Relaxed structures: P4/mmm Sr2Nb5O9(001) on P-4m2 AlGaAs2(100) [zincblende (110)]

4 cells of Sr2Nb5O9(001) on 3 of AlGaAs2(100), with [110] along [001]; the film is strained by +2.4% and −3.1% in the plane and +0.4% along its normal. The learned potential PET-MAD placed the film on the substrate, for up to three pairs of terminations. DFT then relaxed up to 6 Å on each side of the interface, with the rest of the substrate held and the rest of the film rigid, and the same atoms of each slab alone.

The interface (18 Al, 36 As, 18 Ga, 20 Nb, 36 O and 8 Sr atoms), relaxed in r2SCAN+rVV10:
136
Lattice="0 5.6719 0 -11.9877 0 0 0 0 48" pbc="T T F"
As -9.993 4.082 6.579
As -5.997 4.082 6.579
As -2.001 4.082 6.579
Ga -7.995 5.254 7.271
Ga -3.999 5.254 7.271
Ga -0.003 5.254 7.271
Al -9.99 2.846 8.71
Al -5.994 2.846 8.71
Al -1.998 2.846 8.71
As -7.994 1.431 8.828
As -3.998 1.431 8.828
As -0.002 1.431 8.828
As -9.987 4.216 10.783
As -5.991 4.216 10.783
As -1.995 4.216 10.783
Ga -11.984 5.653 10.826
Ga -7.988 5.653 10.826
Ga -3.992 5.653 10.826
As -7.992 1.421 12.804
As -3.996 1.421 12.804
As 0 1.421 12.804
Al -9.99 2.836 12.804
Al -5.994 2.836 12.804
Al -1.998 2.836 12.804
Ga -7.992 0 14.802
Ga -3.996 0 14.802
Ga 0 0 14.802
As -9.99 4.251 14.802
As -5.994 4.251 14.802
As -1.998 4.251 14.802
As -7.992 1.421 16.8
As -3.996 1.421 16.8
As 0 1.421 16.8
Al -9.99 2.836 16.8
Al -5.994 2.836 16.8
Al -1.998 2.836 16.8
Ga -7.992 0 18.798
Ga -3.996 0 18.798
Ga 0 0 18.798
As -9.99 4.251 18.798
As -5.994 4.251 18.798
As -1.998 4.251 18.798
As -7.992 1.421 20.796
As -3.996 1.421 20.796
As 0 1.421 20.796
Al -9.99 2.836 20.796
Al -5.994 2.836 20.796
Al -1.998 2.836 20.796
Ga -7.992 0 22.794
Ga -3.996 0 22.794
Ga 0 0 22.794
As -9.99 4.251 22.794
As -5.994 4.251 22.794
As -1.998 4.251 22.794
As -7.99 1.43 24.774
As -3.968 1.412 24.809
As -0.026 1.413 24.805
Al -10.006 2.821 24.769
Al -5.973 2.826 24.774
Al -1.998 2.868 24.862
As -10.024 4.31 26.722
As -5.954 4.319 26.724
Ga -7.991 0.025 26.783
Ga -3.903 0.027 26.843
Ga -0.09 0.013 26.822
As -2 4.17 27.011
Al -5.947 2.323 28.03
Al -10.028 2.354 28.091
As -7.985 1.367 28.844
As -0.018 1.255 28.934
As -3.981 1.276 28.962
Al -1.992 2.709 29.128
O -1.959 3.136 30.883
Sr -2.087 5.592 31.316
Sr -5.362 2.786 31.441
O -10.673 5.235 31.435
O -5.524 5.243 31.416
Sr -10.959 2.808 31.469
O -8.042 3.047 31.473
Sr -8.105 5.526 31.516
O -0.607 1.334 32.929
O -3.614 1.377 32.892
Nb -2.096 2.784 33.148
O -3.546 4.196 33.138
O -9.618 1.386 33.239
O -0.595 4.162 33.203
Nb -11.097 5.598 33.226
Nb -5.08 5.588 33.205
O -6.603 1.328 33.257
Nb -8.096 2.781 33.351
O -6.571 4.132 33.61
O -9.543 4.181 33.603
O -2.107 2.659 35.058
O -11.202 0.005 35.191
O -4.929 0 35.178
O -8.081 2.572 35.278
Sr -5.132 2.744 35.398
Sr -11.006 2.752 35.409
Sr -8.057 5.581 35.388
Sr -2.083 5.577 35.425
O -9.571 1.319 37.139
O -6.573 1.318 37.138
O -3.577 1.319 37.139
O -0.579 1.318 37.138
O -9.57 4.154 37.138
O -6.574 4.155 37.139
O -3.576 4.154 37.138
O -0.58 4.155 37.139
Nb -8.07 2.736 37.279
Nb -2.076 2.736 37.279
Nb -11.067 5.572 37.279
Nb -5.073 5.572 37.279
O -11.067 2.737 39.2
O -5.073 2.737 39.2
O -8.07 5.573 39.2
O -2.076 5.573 39.2
Nb -9.571 1.318 39.332
Nb -6.565 1.315 39.33
Nb -3.577 1.318 39.332
Nb -0.572 1.315 39.33
Nb -9.562 4.15 39.33
Nb -6.574 4.154 39.332
Nb -3.568 4.15 39.33
Nb -0.58 4.154 39.332
Nb -8.067 2.744 41.28
Nb -2.074 2.744 41.28
Nb -11.064 5.58 41.28
Nb -5.07 5.58 41.28
O -9.569 1.322 41.393
O -6.571 1.32 41.393
O -3.576 1.322 41.393
O -0.577 1.32 41.393
O -9.568 4.156 41.393
O -6.572 4.158 41.393
O -3.574 4.156 41.393
O -0.579 4.158 41.393

The strained slab of P4/mmm Sr2Nb5O9(001) alone (20 Nb, 36 O and 8 Sr atoms), relaxed in r2SCAN+rVV10:
64
Lattice="0 5.6719 0 -11.9877 0 0 0 0 24" pbc="T T F"
O -8.365 2.884 6.965
O -2.368 2.883 6.965
O -10.755 5.429 6.966
O -4.759 5.429 6.965
Sr -10.883 2.811 7.254
Sr -4.887 2.811 7.253
Sr -8.238 5.504 7.253
Sr -2.241 5.504 7.254
O -6.562 1.32 8.668
O -0.568 1.32 8.671
O -6.562 4.157 8.802
O -0.568 4.157 8.804
Nb -8.042 2.729 8.889
Nb -2.048 2.73 8.89
Nb -11.075 5.585 8.891
Nb -5.081 5.585 8.89
O -9.559 1.321 8.959
O -3.566 1.322 8.959
O -9.558 4.157 9.102
O -3.564 4.157 9.101
O -7.934 2.689 10.835
O -1.94 2.689 10.836
O -11.181 5.625 10.836
O -5.188 5.625 10.835
Sr -11.057 2.745 11.088
Sr -5.063 2.745 11.088
Sr -8.047 5.565 11.088
Sr -2.053 5.565 11.088
O -9.555 1.319 12.792
O -6.558 1.318 12.791
O -3.562 1.319 12.792
O -0.564 1.318 12.791
O -9.555 4.154 12.791
O -6.558 4.155 12.792
O -3.561 4.154 12.791
O -0.565 4.155 12.792
Nb -8.055 2.737 12.932
Nb -2.061 2.737 12.932
Nb -11.052 5.573 12.932
Nb -5.058 5.573 12.932
O -11.052 2.737 14.853
O -5.058 2.737 14.853
O -8.055 5.573 14.853
O -2.061 5.573 14.853
Nb -9.555 1.318 14.985
Nb -6.55 1.315 14.983
Nb -3.562 1.318 14.985
Nb -0.556 1.315 14.983
Nb -9.547 4.151 14.983
Nb -6.558 4.154 14.985
Nb -3.553 4.151 14.983
Nb -0.565 4.154 14.985
Nb -8.052 2.744 16.933
Nb -2.058 2.744 16.933
Nb -11.049 5.58 16.933
Nb -5.055 5.58 16.933
O -9.554 1.322 17.046
O -6.556 1.32 17.046
O -3.56 1.322 17.046
O -0.562 1.32 17.046
O -9.553 4.156 17.046
O -6.557 4.158 17.046
O -3.559 4.156 17.046
O -0.564 4.158 17.046

The interface (18 Al, 36 As, 18 Ga, 20 Nb, 36 O and 8 Sr atoms), relaxed in r2SCAN+rVV10:
136
Lattice="0 5.6719 0 -11.9877 0 0 0 0 50.4" pbc="T T F"
As -8.001 1.241 7.589
As -4.005 1.241 7.589
As -0.009 1.241 7.589
Al -9.998 2.427 8.246
Al -6.002 2.427 8.246
Al -2.006 2.427 8.246
Ga -7.992 0.022 9.736
Ga -3.996 0.022 9.736
Ga 0 0.022 9.736
As -9.991 4.26 9.828
As -5.995 4.26 9.828
As -1.999 4.26 9.828
As -7.995 1.405 11.803
As -3.999 1.405 11.803
As -0.003 1.405 11.803
Al -9.992 2.828 11.828
Al -5.996 2.828 11.828
Al -2 2.828 11.828
Ga -7.992 0 13.813
Ga -3.996 0 13.813
Ga 0 0 13.813
As -9.99 4.251 13.813
As -5.994 4.251 13.813
As -1.998 4.251 13.813
As -7.992 1.421 15.811
As -3.996 1.421 15.811
As 0 1.421 15.811
Al -9.99 2.836 15.811
Al -5.994 2.836 15.811
Al -1.998 2.836 15.811
Ga -7.992 0 17.809
Ga -3.996 0 17.809
Ga 0 0 17.809
As -9.99 4.251 17.809
As -5.994 4.251 17.809
As -1.998 4.251 17.809
As -7.992 1.421 19.807
As -3.996 1.421 19.807
As 0 1.421 19.807
Al -9.99 2.836 19.807
Al -5.994 2.836 19.807
Al -1.998 2.836 19.807
Ga -7.992 0 21.805
Ga -3.996 0 21.805
Ga 0 0 21.805
As -9.99 4.251 21.805
As -5.994 4.251 21.805
As -1.998 4.251 21.805
As -7.992 1.421 23.803
As -3.996 1.421 23.803
As 0 1.421 23.803
Al -9.99 2.836 23.803
Al -5.994 2.836 23.803
Al -1.998 2.836 23.803
As -10.002 4.219 25.843
As -6.002 4.236 25.827
As -2.004 4.227 25.842
Ga -8.013 5.642 25.77
Ga -3.992 5.651 25.778
Ga -0.008 5.668 25.786
As -8.047 1.426 27.77
As -3.944 1.477 27.759
Al -6.01 2.795 27.823
As -0.011 1.319 27.861
Al -10.094 2.857 27.918
Al -1.885 2.89 27.93
Ga -0.03 4.79 28.901
Ga -8.01 5.273 29.331
Ga -4.01 5.326 29.306
As -5.967 4.069 29.948
As -9.957 4.132 30.064
As -2.127 4.117 30.104
Sr -3.611 2.625 32.593
Sr -0.593 5.462 32.622
O -4.172 0.194 32.724
O -1.071 2.215 32.741
Sr -6.682 5.484 32.73
O -10.113 0.164 32.784
O -7.185 2.24 32.771
Sr -9.666 2.56 32.751
O -2.298 4.214 34.347
O -11.297 3.881 34.423
O -5.291 3.863 34.379
O -8.296 4.201 34.443
Nb -6.849 2.597 34.598
Nb -0.87 2.597 34.582
Nb -9.857 5.472 34.621
Nb -3.858 5.488 34.561
O -5.604 1.075 34.838
O -2.603 1.334 34.796
O -11.575 1.098 34.858
O -8.582 1.306 34.878
O -6.994 2.792 36.541
O -1.045 2.786 36.532
O -3.995 5.298 36.514
O -10.027 5.286 36.556
Sr -9.98 2.619 36.74
Sr -3.972 2.624 36.721
Sr -6.977 5.461 36.738
Sr -0.983 5.458 36.725
O -11.506 1.204 38.488
O -8.509 1.206 38.489
O -5.512 1.204 38.488
O -2.516 1.206 38.489
O -11.506 4.042 38.489
O -8.509 4.04 38.488
O -5.512 4.042 38.489
O -2.515 4.04 38.488
Nb -7.009 2.623 38.629
Nb -1.015 2.623 38.629
Nb -10.006 5.459 38.629
Nb -4.012 5.459 38.629
O -10.006 2.623 40.55
O -4.012 2.623 40.55
O -7.009 5.459 40.55
O -1.015 5.459 40.55
Nb -11.498 1.201 40.68
Nb -8.509 1.205 40.682
Nb -5.504 1.201 40.68
Nb -2.516 1.205 40.682
Nb -11.506 4.041 40.682
Nb -8.501 4.037 40.68
Nb -5.513 4.041 40.682
Nb -2.507 4.037 40.68
Nb -7.006 2.63 42.63
Nb -1.012 2.63 42.63
Nb -10.003 5.466 42.63
Nb -4.009 5.466 42.63
O -11.504 1.207 42.743
O -8.508 1.208 42.743
O -5.51 1.207 42.743
O -2.514 1.208 42.743
O -11.505 4.044 42.743
O -8.507 4.043 42.743
O -5.511 4.044 42.743
O -2.513 4.043 42.743

The interface (18 Al, 36 As, 18 Ga, 20 Nb, 36 O and 8 Sr atoms), relaxed in r2SCAN+rVV10:
136
Lattice="0 5.6719 0 -11.9877 0 0 0 0 50.4" pbc="T T F"
As -8.001 1.241 7.643
As -4.005 1.241 7.643
As -0.009 1.241 7.643
Al -9.998 2.427 8.3
Al -6.002 2.427 8.3
Al -2.006 2.427 8.3
Ga -7.992 0.022 9.79
Ga -3.996 0.022 9.79
Ga 0 0.022 9.79
As -9.991 4.26 9.882
As -5.995 4.26 9.882
As -1.999 4.26 9.882
As -7.995 1.405 11.857
As -3.999 1.405 11.857
As -0.003 1.405 11.857
Al -9.992 2.828 11.882
Al -5.996 2.828 11.882
Al -2 2.828 11.882
Ga -7.992 0 13.868
Ga -3.996 0 13.868
Ga 0 0 13.868
As -9.99 4.251 13.868
As -5.994 4.251 13.868
As -1.998 4.251 13.868
As -7.992 1.421 15.866
As -3.996 1.421 15.866
As 0 1.421 15.866
Al -9.99 2.836 15.866
Al -5.994 2.836 15.866
Al -1.998 2.836 15.866
Ga -7.992 0 17.864
Ga -3.996 0 17.864
Ga 0 0 17.864
As -9.99 4.251 17.864
As -5.994 4.251 17.864
As -1.998 4.251 17.864
As -7.992 1.421 19.862
As -3.996 1.421 19.862
As 0 1.421 19.862
Al -9.99 2.836 19.862
Al -5.994 2.836 19.862
Al -1.998 2.836 19.862
Ga -7.992 0 21.86
Ga -3.996 0 21.86
Ga 0 0 21.86
As -9.99 4.251 21.86
As -5.994 4.251 21.86
As -1.998 4.251 21.86
As -7.992 1.421 23.858
As -3.996 1.421 23.858
As 0 1.421 23.858
Al -9.99 2.836 23.858
Al -5.994 2.836 23.858
Al -1.998 2.836 23.858
As -1.999 4.25 25.838
Ga -11.975 5.647 25.819
Ga -4.01 5.647 25.819
Ga -7.991 0.004 25.879
As -9.977 4.223 25.895
As -6.006 4.221 25.895
As -3.989 1.459 27.786
As -0.007 1.458 27.787
As -7.994 1.346 27.941
Al -9.953 2.806 27.933
Al -6.032 2.805 27.933
Al -1.998 2.878 27.866
Ga -3.955 5.302 29.326
Ga -0.043 5.302 29.326
As -10.058 4.142 29.984
As -5.927 4.142 29.983
As -1.999 4.099 30.013
Ga -7.993 5.631 30.035
Nb -7.994 0.902 32.626
Nb -2.002 0.88 32.632
O -9.468 2.293 32.648
O -6.519 2.293 32.648
O -3.517 2.292 32.606
O -0.483 2.291 32.606
Nb -10.939 3.717 32.598
Nb -5.05 3.717 32.598
O -3.531 5.147 32.614
O -0.469 5.147 32.614
O -9.474 5.146 32.691
O -6.514 5.146 32.691
Nb -3.49 2.287 34.647
Nb -0.509 2.288 34.646
Nb -3.489 5.135 34.647
Nb -0.51 5.134 34.646
Nb -9.511 2.299 34.706
Nb -6.476 2.299 34.706
O -2 3.711 34.731
Nb -9.498 5.122 34.709
Nb -6.489 5.122 34.71
O -10.995 0.874 34.768
O -4.992 0.874 34.768
O -7.994 3.703 34.777
Nb -7.995 0.881 36.699
Nb -2.001 0.876 36.675
Nb -10.996 3.708 36.689
Nb -4.994 3.708 36.689
O -9.496 2.296 36.883
O -6.492 2.294 36.883
O -3.491 2.294 36.853
O -0.509 2.292 36.854
O -9.498 5.131 36.886
O -6.49 5.133 36.886
O -3.495 5.128 36.853
O -0.505 5.129 36.854
Sr -10.977 0.877 38.581
Sr -4.984 0.877 38.581
Sr -7.98 3.713 38.581
Sr -1.987 3.713 38.581
O -8.007 0.867 38.8
O -2.013 0.867 38.8
O -11.004 3.703 38.8
O -5.01 3.703 38.8
Nb -7.992 0.878 40.757
Nb -1.998 0.878 40.757
O -9.488 2.3 40.76
O -6.498 2.291 40.761
O -3.494 2.3 40.76
O -0.505 2.291 40.761
Nb -10.989 3.714 40.757
Nb -4.995 3.714 40.757
O -9.495 5.127 40.761
O -6.492 5.136 40.76
O -3.501 5.127 40.761
O -0.498 5.136 40.76
Sr -10.964 0.886 42.39
Sr -4.971 0.886 42.39
Sr -7.968 3.722 42.39
Sr -1.974 3.722 42.39
O -8.026 0.854 42.713
O -2.032 0.854 42.713
O -11.023 3.69 42.713
O -5.029 3.69 42.713

The strained slab of P4/mmm Sr2Nb5O9(001) alone (20 Nb, 36 O and 8 Sr atoms), relaxed in r2SCAN+rVV10:
64
Lattice="0 5.6719 0 -11.9877 0 0 0 0 24" pbc="T T F"
O -9.495 2.25 6.968
O -3.501 2.25 6.968
O -6.498 2.251 6.968
O -0.504 2.251 6.968
O -9.495 5.086 6.968
O -6.498 5.085 6.968
O -3.501 5.086 6.968
O -0.504 5.085 6.968
Nb -7.996 0.832 7.064
Nb -2.002 0.832 7.064
Nb -10.992 3.668 7.064
Nb -4.999 3.668 7.064
Nb -9.494 2.25 9.023
Nb -3.5 2.25 9.023
Nb -6.497 2.25 9.023
Nb -0.503 2.25 9.023
Nb -9.494 5.086 9.023
Nb -6.497 5.086 9.023
Nb -3.5 5.086 9.023
Nb -0.503 5.086 9.023
O -10.993 0.832 9.118
O -4.999 0.832 9.118
O -7.996 3.668 9.118
O -2.002 3.668 9.118
Nb -7.998 0.831 11.048
Nb -2.004 0.831 11.048
Nb -10.995 3.667 11.048
Nb -5.001 3.667 11.048
O -6.499 2.248 11.203
O -0.505 2.248 11.203
O -9.495 2.25 11.203
O -3.501 2.25 11.203
O -9.496 5.085 11.203
O -6.498 5.086 11.203
O -3.502 5.085 11.203
O -0.504 5.086 11.203
Sr -10.98 0.836 12.924
Sr -4.986 0.836 12.924
Sr -7.983 3.672 12.924
Sr -1.989 3.672 12.924
O -8.009 0.826 13.143
O -2.015 0.826 13.143
O -11.006 3.662 13.143
O -5.012 3.662 13.143
Nb -7.994 0.837 15.1
Nb -2 0.837 15.1
O -6.501 2.249 15.103
O -0.507 2.249 15.103
O -9.491 2.259 15.103
O -3.497 2.259 15.103
Nb -10.991 3.673 15.1
Nb -4.997 3.673 15.1
O -9.498 5.085 15.103
O -6.494 5.095 15.103
O -3.504 5.085 15.103
O -0.5 5.095 15.103
Sr -10.967 0.844 16.733
Sr -4.973 0.844 16.733
Sr -7.97 3.68 16.733
Sr -1.976 3.68 16.733
O -8.028 0.813 17.055
O -2.034 0.813 17.055
O -11.025 3.649 17.055
O -5.031 3.649 17.055
